Relaxed structures: P4/nmm ZrSiS(001) on P63/mmc BN(0001)

7 cells of ZrSiS(001) on 16 of BN(0001), with [110] along [11-20]; the film is strained by −0.1% and −1.2% in the plane and +0.8% along its normal. The learned potential PET-MAD placed the film on the substrate, for up to three pairs of terminations. DFT then relaxed up to 6 Å on each side of the interface, with the rest of the substrate held and the rest of the film rigid, and the same atoms of each slab alone.

The interface (96 B, 96 N, 28 S, 28 Si and 28 Zr atoms), relaxed in r2SCAN+rVV10:
276
Lattice="-5.0046 0 0 -2.5023 -17.3364 0 0 0 48" pbc="T T F"
N -6.239 -16.614 6.806
N -3.737 -16.614 6.806
B -4.988 -15.892 6.806
B -2.486 -15.892 6.806
N -4.988 -14.447 6.806
N -2.486 -14.447 6.806
B -6.239 -13.725 6.806
B -3.737 -13.725 6.806
N -6.239 -12.28 6.806
N -3.737 -12.28 6.806
B -4.988 -11.557 6.806
B -2.486 -11.557 6.806
N -4.988 -10.113 6.806
N -2.486 -10.113 6.806
B -6.239 -9.39 6.806
B -3.737 -9.39 6.806
N -3.737 -7.946 6.806
N -1.235 -7.946 6.806
B -4.988 -7.223 6.806
B -2.486 -7.223 6.806
N -4.988 -5.778 6.806
N -2.486 -5.778 6.806
B -3.737 -5.056 6.806
B -1.234 -5.056 6.806
N -3.737 -3.611 6.806
N -1.235 -3.611 6.806
B -4.988 -2.889 6.806
B -2.486 -2.889 6.806
N -4.988 -1.444 6.806
N -2.486 -1.444 6.806
B -3.737 -0.722 6.806
B -1.234 -0.722 6.806
B -6.265 -16.623 10.129
B -3.763 -16.623 10.129
N -5.014 -15.901 10.129
N -2.512 -15.901 10.129
B -5.014 -14.456 10.129
B -2.512 -14.456 10.129
N -6.265 -13.734 10.129
N -3.763 -13.734 10.129
B -6.265 -12.289 10.129
B -3.763 -12.289 10.129
N -5.014 -11.567 10.129
N -2.512 -11.567 10.129
B -5.014 -10.122 10.129
B -2.512 -10.122 10.129
N -6.265 -9.4 10.129
N -3.763 -9.4 10.129
B -3.763 -7.955 10.129
B -1.261 -7.955 10.129
N -5.014 -7.233 10.129
N -2.512 -7.233 10.129
B -5.014 -5.788 10.129
B -2.512 -5.788 10.129
N -3.763 -5.066 10.129
N -1.261 -5.066 10.129
B -3.763 -3.621 10.129
B -1.261 -3.621 10.129
N -5.014 -2.898 10.129
N -2.512 -2.898 10.129
B -5.014 -1.454 10.129
B -2.512 -1.454 10.129
N -3.763 -0.731 10.129
N -1.261 -0.731 10.129
N -6.256 -16.614 13.498
N -3.753 -16.614 13.498
B -5.005 -15.892 13.498
B -2.502 -15.892 13.498
N -5.005 -14.447 13.498
N -2.502 -14.447 13.498
B -6.256 -13.725 13.498
B -3.753 -13.725 13.498
N -6.256 -12.28 13.498
N -3.753 -12.28 13.498
B -5.005 -11.558 13.498
B -2.502 -11.558 13.498
N -5.005 -10.113 13.498
N -2.502 -10.113 13.498
B -6.256 -9.39 13.498
B -3.753 -9.39 13.498
N -3.753 -7.946 13.498
N -1.251 -7.946 13.498
B -5.005 -7.223 13.498
B -2.502 -7.223 13.498
N -5.005 -5.779 13.498
N -2.502 -5.779 13.498
B -3.753 -5.056 13.498
B -1.251 -5.056 13.498
N -3.753 -3.612 13.498
N -1.251 -3.612 13.498
B -5.005 -2.889 13.498
B -2.502 -2.889 13.498
N -5.005 -1.445 13.498
N -2.502 -1.445 13.498
B -3.753 -0.722 13.498
B -1.251 -0.722 13.498
B -6.256 -16.614 16.733
B -3.753 -16.614 16.733
N -5.005 -15.892 16.733
N -2.502 -15.892 16.733
B -5.005 -14.447 16.733
B -2.502 -14.447 16.733
N -6.256 -13.725 16.733
N -3.753 -13.725 16.733
B -6.256 -12.28 16.733
B -3.753 -12.28 16.733
N -5.005 -11.558 16.733
N -2.502 -11.558 16.733
B -5.005 -10.113 16.733
B -2.502 -10.113 16.733
N -6.256 -9.39 16.733
N -3.753 -9.39 16.733
B -3.753 -7.946 16.733
B -1.251 -7.946 16.733
N -5.005 -7.223 16.733
N -2.502 -7.223 16.733
B -5.005 -5.779 16.733
B -2.502 -5.779 16.733
N -3.753 -5.056 16.733
N -1.251 -5.056 16.733
B -3.753 -3.612 16.733
B -1.251 -3.612 16.733
N -5.005 -2.889 16.733
N -2.502 -2.889 16.733
B -5.005 -1.445 16.733
B -2.502 -1.445 16.733
N -3.753 -0.722 16.733
N -1.251 -0.722 16.733
N -6.253 -16.613 20.055
N -3.75 -16.613 20.056
B -5.001 -15.891 20.056
B -2.499 -15.89 20.055
N -5.002 -14.446 20.056
N -2.499 -14.446 20.056
B -6.253 -13.724 20.057
B -3.751 -13.724 20.058
N -6.253 -12.279 20.061
N -3.75 -12.279 20.061
B -5.001 -11.557 20.064
B -2.499 -11.556 20.063
N -5.002 -10.112 20.067
N -2.499 -10.112 20.067
B -6.252 -9.389 20.068
B -3.75 -9.389 20.069
N -3.75 -7.945 20.07
N -1.247 -7.945 20.071
B -5.001 -7.222 20.071
B -2.498 -7.223 20.07
N -5.001 -5.777 20.069
N -2.498 -5.778 20.07
B -3.749 -5.056 20.069
B -1.247 -5.055 20.069
N -3.75 -3.611 20.065
N -1.247 -3.61 20.066
B -5.001 -2.888 20.063
B -2.499 -2.889 20.063
N -5.001 -1.444 20.059
N -2.499 -1.444 20.06
B -3.75 -0.721 20.058
B -1.248 -0.721 20.058
N -5.007 -15.893 23.343
N -3.757 -13.726 23.345
N -5.007 -11.56 23.344
B -6.257 -16.616 23.371
B -3.757 -16.616 23.36
N -2.505 -15.894 23.382
B -5.007 -14.449 23.352
B -2.506 -14.448 23.374
N -6.258 -13.726 23.38
B -6.257 -12.282 23.377
B -3.758 -12.283 23.36
N -2.506 -11.56 23.399
B -5.008 -10.117 23.37
B -2.507 -10.114 23.393
N -6.259 -9.393 23.403
N -3.758 -9.394 23.368
B -3.759 -7.949 23.384
B -1.255 -7.948 23.398
N -5.008 -7.227 23.373
N -2.507 -7.226 23.412
B -5.009 -5.782 23.386
B -2.508 -5.78 23.398
N -3.759 -5.059 23.381
N -1.256 -5.059 23.397
B -3.757 -3.614 23.382
B -1.255 -3.613 23.384
N -5.008 -2.892 23.379
N -2.506 -2.891 23.379
B -5.009 -1.447 23.377
B -2.505 -1.446 23.37
N -3.757 -0.725 23.377
N -1.255 -0.724 23.362
S -5.491 -16.575 26.744
S -2.988 -14.097 26.746
S -5.49 -11.619 26.747
S -2.988 -9.142 26.748
S -5.491 -6.665 26.749
S -2.988 -4.19 26.747
S -0.485 -1.713 26.745
Zr -2.988 -16.573 27.733
Zr -5.491 -14.097 27.734
Zr -2.987 -11.62 27.733
Zr -5.491 -9.143 27.734
Zr -2.988 -6.666 27.734
Zr -5.49 -4.19 27.735
Zr -2.988 -1.714 27.734
Si -6.742 -15.335 29.909
Si -4.239 -15.335 29.904
Si -6.741 -12.859 29.904
Si -4.239 -12.859 29.908
Si -4.239 -10.382 29.904
Si -1.737 -10.382 29.909
Si -4.239 -7.905 29.909
Si -1.737 -7.905 29.905
Si -4.239 -5.428 29.905
Si -1.737 -5.428 29.91
Si -4.239 -2.952 29.909
Si -1.737 -2.951 29.905
Si -4.239 -0.475 29.905
Si -1.737 -0.475 29.909
Zr -5.49 -16.573 32.103
Zr -2.988 -14.096 32.103
Zr -5.49 -11.62 32.103
Zr -2.988 -9.143 32.103
Zr -5.49 -6.667 32.103
Zr -2.988 -4.19 32.103
Zr -0.486 -1.713 32.103
S -2.989 -16.573 33
S -5.491 -14.096 33
S -2.989 -11.62 33
S -5.491 -9.143 33
S -2.989 -6.666 33
S -5.491 -4.19 33
S -2.989 -1.713 33
S -5.489 -16.574 35.003
S -2.987 -14.098 35.003
S -5.489 -11.621 35.003
S -2.987 -9.145 35.003
S -5.489 -6.668 35.003
S -2.987 -4.191 35.003
S -0.484 -1.715 35.003
Zr -2.986 -16.575 35.901
Zr -5.489 -14.099 35.901
Zr -2.986 -11.622 35.901
Zr -5.489 -9.145 35.901
Zr -2.986 -6.669 35.901
Zr -5.489 -4.192 35.901
Zr -2.986 -1.716 35.901
Si -6.742 -15.336 38.065
Si -4.237 -15.336 38.067
Si -6.739 -12.859 38.067
Si -4.239 -12.859 38.065
Si -4.237 -10.383 38.067
Si -1.737 -10.383 38.065
Si -4.239 -7.906 38.065
Si -1.735 -7.906 38.067
Si -4.237 -5.429 38.067
Si -1.737 -5.43 38.065
Si -4.239 -2.953 38.065
Si -1.735 -2.953 38.067
Si -4.237 -0.476 38.067
Si -1.737 -0.476 38.065
Zr -5.49 -16.573 40.231
Zr -2.988 -14.096 40.231
Zr -5.49 -11.619 40.231
Zr -2.988 -9.143 40.231
Zr -5.49 -6.666 40.231
Zr -2.987 -4.189 40.231
Zr -0.485 -1.713 40.231
S -2.989 -16.573 41.199
S -5.492 -14.097 41.199
S -2.989 -11.62 41.199
S -5.492 -9.143 41.199
S -2.989 -6.667 41.199
S -5.492 -4.19 41.199
S -2.989 -1.714 41.199

The strained slab of P4/nmm ZrSiS(001) alone (28 S, 28 Si and 28 Zr atoms), relaxed in r2SCAN+rVV10:
84
Lattice="-5.0046 0 0 -2.5023 -17.3364 0 0 0 28" pbc="T T F"
S -5.49 -16.58 6.749
S -2.987 -14.104 6.749
S -5.489 -11.627 6.75
S -2.987 -9.15 6.749
S -5.49 -6.674 6.749
S -2.988 -4.197 6.749
S -0.485 -1.721 6.749
Zr -2.987 -16.58 7.741
Zr -5.489 -14.104 7.741
Zr -2.987 -11.627 7.741
Zr -5.489 -9.15 7.742
Zr -2.987 -6.674 7.741
Zr -5.49 -4.197 7.741
Zr -2.987 -1.721 7.742
Si -6.74 -15.342 9.915
Si -4.238 -15.342 9.911
Si -6.74 -12.866 9.911
Si -4.238 -12.866 9.915
Si -4.238 -10.389 9.911
Si -1.736 -10.389 9.915
Si -4.238 -7.912 9.915
Si -1.736 -7.912 9.911
Si -4.238 -5.436 9.911
Si -1.736 -5.436 9.915
Si -4.238 -2.959 9.915
Si -1.736 -2.959 9.911
Si -4.238 -0.482 9.911
Si -1.736 -0.482 9.915
Zr -5.489 -16.581 12.106
Zr -2.987 -14.104 12.106
Zr -5.489 -11.628 12.106
Zr -2.987 -9.151 12.106
Zr -5.489 -6.674 12.106
Zr -2.987 -4.198 12.106
Zr -0.485 -1.721 12.106
S -2.988 -16.58 13.004
S -5.49 -14.104 13.004
S -2.988 -11.627 13.004
S -5.49 -9.151 13.004
S -2.988 -6.674 13.004
S -5.49 -4.197 13.004
S -2.988 -1.721 13.004
S -5.488 -16.582 15.006
S -2.986 -14.105 15.006
S -5.488 -11.629 15.006
S -2.986 -9.152 15.006
S -5.488 -6.676 15.006
S -2.986 -4.199 15.006
S -0.484 -1.722 15.006
Zr -2.986 -16.583 15.904
Zr -5.488 -14.106 15.904
Zr -2.986 -11.63 15.904
Zr -5.488 -9.153 15.904
Zr -2.986 -6.676 15.904
Zr -5.488 -4.2 15.904
Zr -2.986 -1.723 15.904
Si -6.741 -15.344 18.069
Si -4.236 -15.343 18.07
Si -6.738 -12.867 18.07
Si -4.239 -12.867 18.069
Si -4.236 -10.39 18.07
Si -1.736 -10.39 18.069
Si -4.239 -7.914 18.069
Si -1.734 -7.914 18.07
Si -4.236 -5.437 18.07
Si -1.736 -5.437 18.069
Si -4.239 -2.961 18.069
Si -1.734 -2.96 18.07
Si -4.236 -0.484 18.07
Si -1.736 -0.484 18.069
Zr -5.489 -16.58 20.235
Zr -2.987 -14.104 20.235
Zr -5.489 -11.627 20.235
Zr -2.987 -9.15 20.235
Zr -5.489 -6.674 20.235
Zr -2.987 -4.197 20.235
Zr -0.484 -1.72 20.235
S -2.988 -16.581 21.202
S -5.491 -14.104 21.202
S -2.988 -11.628 21.202
S -5.491 -9.151 21.202
S -2.988 -6.674 21.202
S -5.491 -4.198 21.202
S -2.988 -1.721 21.202
